Relaxed crystal structures

LuPb2 (I4/mmm), relaxed in r2SCAN:
{"group": "I4/mmm", "cell": {"a": 3.922, "c": 10.902}, "sites": [["Lu", "2a", 0, 0, 0], ["Pb", "4e", 0, 0, 0.3386]]}

YSi2 (I4/mmm), relaxed in r2SCAN:
{"group": "I4/mmm", "cell": {"a": 3.395, "c": 9.961}, "sites": [["Y", "2a", 0, 0, 0], ["Si", "4e", 0, 0, 0.2943]]}

YPb2 (P6/mmm), relaxed in r2SCAN:
{"group": "P6/mmm", "cell": {"a": 5.437, "c": 3.478}, "sites": [["Y", "1a", 0, 0, 0], ["Pb", "2d", "1/3", "2/3", 0.5]]}

LuPb2 (P6/mmm), relaxed in r2SCAN:
{"group": "P6/mmm", "cell": {"a": 5.454, "c": 3.36}, "sites": [["Lu", "1a", 0, 0, 0], ["Pb", "2d", "1/3", "2/3", 0.5]]}

LuSi2 (I4/mmm), relaxed in r2SCAN:
{"group": "I4/mmm", "cell": {"a": 3.346, "c": 9.621}, "sites": [["Lu", "2a", 0, 0, 0], ["Si", "4e", 0, 0, 0.2991]]}

YPb2 (I4/mmm), relaxed in r2SCAN:
{"group": "I4/mmm", "cell": {"a": 3.996, "c": 10.831}, "sites": [["Y", "2a", 0, 0, 0], ["Pb", "4e", 0, 0, 0.3265]]}
